Relaxed surfaces of BeONSc (Pca21)

Miller indices refer to the conventional cell with roughly a = 4.5 Å, b = 7.4 Å, c = 4.4 Å. A slab's termination, or an adsorbate's site, needn't be the most stable one. Unless it was free, the lattice is the bulk crystal's, which may come from another functional.

A (010) slab (8 Be, 8 N, 8 O and 8 Sc atoms), relaxed in r2SCAN with the first 12 atoms held:
32
Lattice="4.4977 0 0 0 4.73 0 0 0 27.3323" pbc="T T F"
Sc 4.239 0.084 12.75
Sc 1.99 2.281 12.75
N 1.973 0.069 12.788
N 4.222 2.296 12.788
Be 4.473 2.752 14.544
Be 2.224 4.343 14.544
O 1.602 2.857 14.718
O 3.851 4.238 14.718
O 1.602 0.492 15.728
O 3.851 1.873 15.728
Be 4.473 0.387 15.902
Be 2.224 1.978 15.902
O 1.618 2.849 7.572
O 3.867 4.246 7.572
Be 0.109 2.926 7.69
Be 2.358 4.17 7.69
O 1.638 0.473 8.602
O 3.887 1.892 8.602
Be 0.009 0.421 8.697
Be 2.258 1.944 8.697
N 1.98 2.427 10.559
Sc 4.233 2.438 10.612
Sc 1.984 4.657 10.612
N 4.228 4.668 10.559
N 1.982 2.418 17.68
Sc 4.242 2.432 17.706
Sc 1.993 4.663 17.706
N 4.231 4.677 17.68
N 1.974 0.036 19.844
Sc 4.246 0.036 19.819
Sc 1.997 2.329 19.819
N 4.223 2.329 19.844

A (110) slab (12 Be, 12 N, 12 O and 12 Sc atoms), relaxed in r2SCAN with the first 20 atoms held:
48
Lattice="4.4977 0 0 0 8.5266 0 0 0 26.5766" pbc="T T F"
Sc 1.99 5.947 11.222
N 4.222 5.924 11.256
Be 4.473 2.274 11.395
O 1.602 2.476 11.386
Sc 1.99 0.52 11.998
N 4.222 0.56 11.989
O 3.851 3.243 12.535
Be 4.473 4.716 12.61
Be 2.224 3.156 12.718
O 1.602 4.629 12.792
N 1.973 7.312 13.338
Sc 4.239 7.352 13.329
O 3.851 5.396 13.942
Be 2.224 5.598 13.933
N 1.973 1.948 14.072
Sc 4.239 1.925 14.106
Sc 1.99 0.045 15.157
N 4.222 0.021 15.191
Be 4.473 4.898 15.33
O 1.602 5.1 15.321
O 1.569 8.271 7.241
Be 0.101 8.024 7.596
Be 2.266 0.839 8.09
O 3.829 0.697 8.255
Sc 2.046 6.575 8.315
N 4.238 6.568 8.286
O 1.573 2.073 8.682
Be 0.089 1.898 8.839
N 1.99 4.755 9.481
Sc 4.27 4.809 9.466
O 3.859 2.746 9.909
Be 2.203 3.006 9.859
N 1.974 7.783 10.172
Sc 4.21 7.823 10.189
Sc 1.999 3.15 15.921
N 4.232 3.2 15.922
O 3.84 5.866 16.49
Be 2.224 5.725 16.697
Be 4.471 7.295 16.715
O 1.589 7.211 16.876
N 1.986 1.344 17.269
Sc 4.276 1.373 17.304
Be 2.353 8.283 17.692
N 1.993 4.368 17.867
Sc 4.266 4.38 17.894
O 3.823 8.034 17.974
N 4.239 2.64 18.972
Sc 2.025 2.669 18.964
